Relaxed surfaces of MgGa2O4 (Fd-3m)

Miller indices refer to the conventional cell with roughly a = 8.3 Å. A slab's termination, or an adsorbate's site, needn't be the most stable one. Unless it was free, the lattice is the bulk crystal's, which may come from another functional.

A (100) slab with NH3 added as an adsorbate (Ga16H3Mg8NO32), relaxed in r2SCAN with the first 29 atoms held:
60
Lattice="8.3394 0 0 0 8.3394 0 0 0 22.6594" pbc="T T F"
Mg 8.031 0.297 6.49
O 1.955 0.197 6.776
O 3.977 1.893 6.813
O 6.453 4.365 6.812
O 8.136 6.412 6.766
Ga 4.085 0.038 7.021
Ga 2.102 2.112 7.027
O 0.062 2.158 6.985
O 1.851 4.043 6.997
Ga 8.302 4.241 7.023
Ga 6.227 6.242 7.023
O 4.298 6.485 7.001
O 6.17 8.283 6.989
Mg 5.219 3.121 7.801
Mg 1.161 7.178 7.955
O 1.991 2.179 8.943
O 0.094 4.076 8.943
O 6.16 6.349 8.943
O 4.264 8.245 8.943
Ga 6.255 0 9.037
Ga 0 2.085 9.037
Ga 2.085 4.17 9.037
Ga 4.17 6.255 9.037
O 8.245 0.094 9.131
O 6.349 1.991 9.131
O 4.076 4.264 9.131
O 2.179 6.16 9.131
Mg 3.127 1.042 10.08
Mg 7.297 5.212 10.08
Ga 0.006 0.031 11.114
O 6.405 0.15 11.118
O 8.284 2.028 11.057
Ga 6.277 2.095 11.092
O 2.146 4.236 11.051
Ga 4.15 4.157 11.084
O 4.029 6.119 11.057
Ga 2.074 6.228 11.106
O 4.254 2.201 11.164
O 6.17 4.054 11.16
O 0.117 6.344 11.161
O 1.966 8.253 11.156
Mg 1.049 3.135 12.334
Ga 2.139 0.041 13.074
Ga 4.12 2.056 13.071
O 4.355 4.167 13.13
Ga 6.295 4.215 13.074
Ga 8.298 6.207 13.072
Mg 4.229 6.31 13.058
O 2.082 6.443 13.134
O 6.052 2.155 13.157
O 0.069 8.139 13.157
Mg 6.266 0.022 13.264
O 2.264 1.909 13.337
O 8.163 4.351 13.336
O 4.118 0.048 13.37
O 6.301 6.204 13.371
N 6.503 0.236 15.438
H 7.227 0.934 15.567
H 5.667 0.555 15.911
H 6.807 7.724 15.895

A (100) slab with NH3 added as an adsorbate (Ga16H3Mg8NO32), relaxed in HSE06+D4 with the first 29 atoms held:
60
Lattice="8.3394 0 0 0 8.3394 0 0 0 22.6594" pbc="T T F"
Mg 8.031 0.297 6.49
O 1.955 0.197 6.776
O 3.977 1.893 6.813
O 6.453 4.365 6.812
O 8.136 6.412 6.766
Ga 4.085 0.038 7.021
Ga 2.102 2.112 7.027
O 0.062 2.158 6.985
O 1.851 4.043 6.997
Ga 8.302 4.241 7.023
Ga 6.227 6.242 7.023
O 4.298 6.485 7.001
O 6.17 8.283 6.989
Mg 5.219 3.121 7.801
Mg 1.161 7.178 7.955
O 1.991 2.179 8.943
O 0.094 4.076 8.943
O 6.16 6.349 8.943
O 4.264 8.245 8.943
Ga 6.255 0 9.037
Ga 0 2.085 9.037
Ga 2.085 4.17 9.037
Ga 4.17 6.255 9.037
O 8.245 0.094 9.131
O 6.349 1.991 9.131
O 4.076 4.264 9.131
O 2.179 6.16 9.131
Mg 3.127 1.042 10.08
Mg 7.297 5.212 10.08
O 8.282 2.027 11.045
O 2.146 4.238 11.038
O 4.026 6.116 11.038
Ga 0.008 0.033 11.093
O 6.409 0.153 11.097
Ga 6.278 2.097 11.072
O 4.255 2.205 11.137
O 6.168 4.052 11.132
Ga 4.149 4.156 11.065
Ga 2.073 6.226 11.087
O 0.12 6.345 11.133
O 1.963 8.251 11.129
Mg 1.049 3.135 12.305
Ga 2.141 0.039 13.032
Ga 4.121 2.05 13.03
Ga 6.292 4.218 13.032
Ga 8.291 6.208 13.029
Mg 4.23 6.311 13.018
O 6.045 2.156 13.118
O 4.361 4.169 13.096
O 2.085 6.449 13.1
O 0.069 8.131 13.119
Mg 6.258 0.013 13.202
O 4.118 0.048 13.319
O 2.269 1.904 13.295
O 8.158 4.356 13.294
O 6.3 6.203 13.32
N 6.51 0.254 15.362
H 7.22 0.969 15.457
H 5.676 0.57 15.836
H 6.838 7.756 15.826
